Relaxed structures: P-31m Ta2N(10-10) on R-3m CaCN2(01-12)

3 cells of Ta2N(10-10) on 4 of CaCN2(01-12), with [1-210] along [01-1-1]; the film is strained by +1.9% and −0.7% in the plane and −0.3% along its normal. The learned potential PET-MAD placed the film on the substrate, for up to three pairs of terminations. DFT then relaxed up to 6 Å on each side of the interface, with the rest of the substrate held and the rest of the film rigid, and the same atoms of each slab alone.

The interface (28 C, 28 Ca, 83 N and 54 Ta atoms), relaxed in r2SCAN+rVV10:
193
Lattice="0 5.3789 0 -14.6676 0 0 0 0 46.08" pbc="T T F"
N -12.832 1.681 6.777
N -9.165 1.681 6.777
N -5.499 1.681 6.777
N -1.832 1.681 6.777
C -12.832 0.521 7.142
C -9.165 0.521 7.142
C -5.498 0.521 7.142
C -1.831 0.521 7.142
Ca -14.664 3.148 7.219
Ca -10.997 3.148 7.219
Ca -7.33 3.148 7.219
Ca -3.664 3.148 7.219
N -12.831 4.724 7.532
N -9.164 4.724 7.532
N -5.497 4.724 7.532
N -1.83 4.724 7.532
N -11.001 2.965 9.619
N -7.334 2.965 9.619
N -3.667 2.965 9.619
N 0 2.965 9.619
Ca -12.832 4.524 10.039
Ca -9.165 4.524 10.039
Ca -5.499 4.524 10.039
Ca -1.832 4.524 10.039
C -11.001 1.831 10.08
C -7.334 1.831 10.08
C -3.667 1.831 10.08
C 0 1.831 10.08
N -11 0.696 10.541
N -7.333 0.696 10.541
N -3.666 0.696 10.541
N 0.001 0.696 10.541
N -12.834 4.2 12.499
N -9.167 4.2 12.499
N -5.5 4.2 12.499
N -1.833 4.2 12.499
Ca -11.001 0.379 12.983
Ca -7.334 0.379 12.983
Ca -3.667 0.379 12.983
Ca 0 0.379 12.983
C -12.834 3.069 12.983
C -9.167 3.069 12.983
C -5.5 3.069 12.983
C -1.833 3.069 12.983
N -12.834 1.938 13.468
N -9.167 1.938 13.468
N -5.5 1.938 13.468
N -1.833 1.938 13.468
N -11.001 0.071 15.418
N -7.334 0.071 15.418
N -3.667 0.071 15.418
N 0 0.071 15.418
Ca -12.834 1.629 15.903
Ca -9.167 1.629 15.903
Ca -5.5 1.629 15.903
Ca -1.833 1.629 15.903
C -11.001 4.319 15.903
C -7.334 4.319 15.903
C -3.667 4.319 15.903
C 0 4.319 15.903
N -11.001 3.188 16.387
N -7.334 3.188 16.387
N -3.667 3.188 16.387
N 0 3.188 16.387
N -12.834 1.321 18.338
N -9.167 1.321 18.338
N -5.5 1.321 18.338
N -1.833 1.321 18.338
C -12.834 0.19 18.822
C -9.167 0.19 18.822
C -5.5 0.19 18.822
C -1.833 0.19 18.822
Ca -11.001 2.879 18.822
Ca -7.334 2.879 18.822
Ca -3.667 2.879 18.822
Ca 0 2.879 18.822
N -12.834 4.438 19.306
N -9.167 4.438 19.306
N -5.5 4.438 19.306
N -1.833 4.438 19.306
N -3.734 2.78 21.247
N -10.978 2.431 21.282
N -0.063 2.543 21.283
N -7.235 2.679 21.258
C -10.972 1.275 21.708
C -0.017 1.378 21.681
C -7.365 1.525 21.658
C -3.683 1.641 21.705
Ca -12.838 4.016 21.727
Ca -1.887 4.244 21.674
Ca -5.501 4.367 21.711
Ca -9.136 4.035 21.777
N -10.965 0.121 22.13
N -14.645 0.22 22.083
N -7.489 0.383 22.086
N -3.634 0.513 22.174
N -12.868 1.484 24.059
N -2.057 4.214 24.076
N -5.496 4.506 24.12
C -12.896 2.625 24.412
Ca -7.529 0.677 24.533
C -1.744 3.109 24.474
C -5.59 3.365 24.5
Ca -0.027 0.089 24.572
Ca -11.004 5.309 24.615
Ca -3.628 0.655 24.716
N -12.906 3.848 24.731
N -9.945 1.93 24.845
N -1.458 1.962 24.841
N -8.67 4.038 24.762
N -5.682 2.172 24.856
C -9.316 2.998 25.297
N -11.794 0.327 26.869
N -6.978 0.337 26.883
N -2.113 0.273 26.922
Ta -10.567 2.076 26.882
Ta -8.183 3.978 26.892
Ta -5.843 2.123 27.016
Ta -0.995 2.074 26.996
Ta -12.9 3.88 26.973
Ta -3.122 3.896 27.189
Ta -13.087 1.178 28.298
N -14.258 2.992 28.33
Ta -5.728 4.843 28.347
Ta -0.777 4.809 28.333
Ta -8.209 1.218 28.384
Ta -3.341 1.204 28.365
N -9.39 3.02 28.385
N -4.574 3.005 28.422
Ta -10.58 4.821 28.366
N -11.843 0.333 29.896
N -6.967 0.316 29.917
N -2.052 0.316 29.915
Ta -10.608 2.121 29.919
Ta -0.823 2.129 29.899
Ta -13.084 3.893 29.922
Ta -8.201 3.907 29.925
Ta -3.32 3.895 29.939
Ta -5.727 2.126 29.96
Ta -13.091 1.213 31.413
Ta -8.207 1.221 31.43
Ta -3.297 1.219 31.435
N -11.849 3.01 31.437
N -2.058 3.012 31.443
Ta -10.608 4.806 31.426
Ta -5.725 4.817 31.435
Ta -0.825 4.803 31.426
N -6.969 3.019 31.453
N -14.29 0.322 32.952
N -9.401 0.322 32.952
N -4.511 0.322 32.952
Ta -10.611 2.111 32.954
Ta -5.722 2.111 32.954
Ta -0.833 2.111 32.954
Ta -13.087 3.915 32.953
Ta -8.198 3.915 32.953
Ta -3.309 3.915 32.953
Ta -13.075 1.209 34.472
Ta -8.186 1.209 34.472
Ta -3.297 1.209 34.472
N -11.847 3.014 34.465
N -6.957 3.014 34.465
N -2.068 3.014 34.465
Ta -10.618 4.815 34.474
Ta -5.729 4.815 34.474
Ta -0.839 4.815 34.474
N -11.847 0.323 36.006
N -6.958 0.323 36.006
N -2.068 0.323 36.006
Ta -10.612 2.135 35.986
Ta -5.723 2.135 35.986
Ta -0.834 2.135 35.986
Ta -13.085 3.891 35.984
Ta -8.196 3.891 35.984
Ta -3.306 3.891 35.984
Ta -13.102 1.242 37.519
Ta -8.212 1.242 37.519
Ta -3.323 1.242 37.519
Ta -10.595 4.776 37.522
Ta -5.706 4.776 37.522
Ta -0.817 4.776 37.522
N -14.291 3.009 37.592
N -9.402 3.009 37.592
N -4.513 3.009 37.592
Ta -10.834 2.058 38.887
Ta -5.944 2.058 38.887
Ta -1.055 2.058 38.887
Ta -12.86 3.962 38.882
Ta -7.971 3.962 38.882
Ta -3.081 3.962 38.882
N -11.85 0.323 39.03
N -6.96 0.323 39.03
N -2.071 0.323 39.03

The strained slab of P-31m Ta2N(10-10) alone (27 N and 54 Ta atoms), relaxed in r2SCAN+rVV10:
81
Lattice="0 5.3789 0 -14.6676 0 0 0 0 25.6" pbc="T T F"
N -11.934 0.287 6.777
N -7.045 0.287 6.777
N -2.156 0.287 6.777
Ta -10.885 2.001 6.885
Ta -5.996 2.001 6.885
Ta -1.107 2.001 6.885
Ta -12.983 3.951 6.885
Ta -8.094 3.951 6.885
Ta -3.205 3.951 6.885
Ta -13.192 1.195 8.213
Ta -8.303 1.195 8.212
Ta -3.414 1.195 8.213
N -14.379 2.976 8.164
N -9.49 2.976 8.164
N -4.601 2.976 8.164
Ta -10.676 4.757 8.213
Ta -5.787 4.757 8.213
Ta -0.898 4.757 8.213
Ta -10.701 2.094 9.746
Ta -5.812 2.094 9.746
Ta -0.923 2.094 9.746
Ta -13.167 3.857 9.746
Ta -8.278 3.857 9.746
Ta -3.389 3.857 9.746
N -11.934 0.286 9.764
N -7.045 0.286 9.764
N -2.156 0.286 9.764
Ta -13.168 1.176 11.277
Ta -8.279 1.176 11.277
Ta -3.389 1.176 11.277
N -11.934 2.975 11.29
N -7.045 2.975 11.29
N -2.155 2.975 11.29
Ta -10.7 4.775 11.277
Ta -5.811 4.775 11.277
Ta -0.922 4.775 11.278
N -14.376 0.284 12.799
N -9.487 0.284 12.799
N -4.598 0.284 12.799
Ta -10.697 2.073 12.802
Ta -5.808 2.073 12.802
Ta -0.919 2.073 12.802
Ta -13.173 3.877 12.8
Ta -8.284 3.877 12.8
Ta -3.395 3.877 12.8
Ta -13.162 1.172 14.32
Ta -8.272 1.172 14.32
Ta -3.383 1.172 14.32
N -11.933 2.977 14.313
N -7.044 2.977 14.313
N -2.154 2.977 14.313
Ta -10.704 4.777 14.321
Ta -5.815 4.777 14.321
Ta -0.925 4.777 14.321
Ta -10.698 2.097 15.834
Ta -5.809 2.097 15.834
Ta -0.92 2.097 15.834
Ta -13.171 3.853 15.832
Ta -8.282 3.853 15.832
Ta -3.393 3.853 15.832
N -11.933 0.285 15.854
N -7.044 0.285 15.854
N -2.155 0.285 15.854
Ta -13.188 1.204 17.366
Ta -8.299 1.204 17.366
Ta -3.409 1.204 17.366
N -14.377 2.971 17.439
N -9.488 2.971 17.439
N -4.599 2.971 17.439
Ta -10.681 4.738 17.369
Ta -5.792 4.738 17.369
Ta -0.903 4.738 17.369
Ta -10.92 2.021 18.735
Ta -6.031 2.021 18.735
Ta -1.141 2.021 18.735
Ta -12.946 3.924 18.73
Ta -8.057 3.924 18.73
Ta -3.167 3.924 18.73
N -11.936 0.286 18.878
N -7.047 0.286 18.878
N -2.158 0.286 18.878
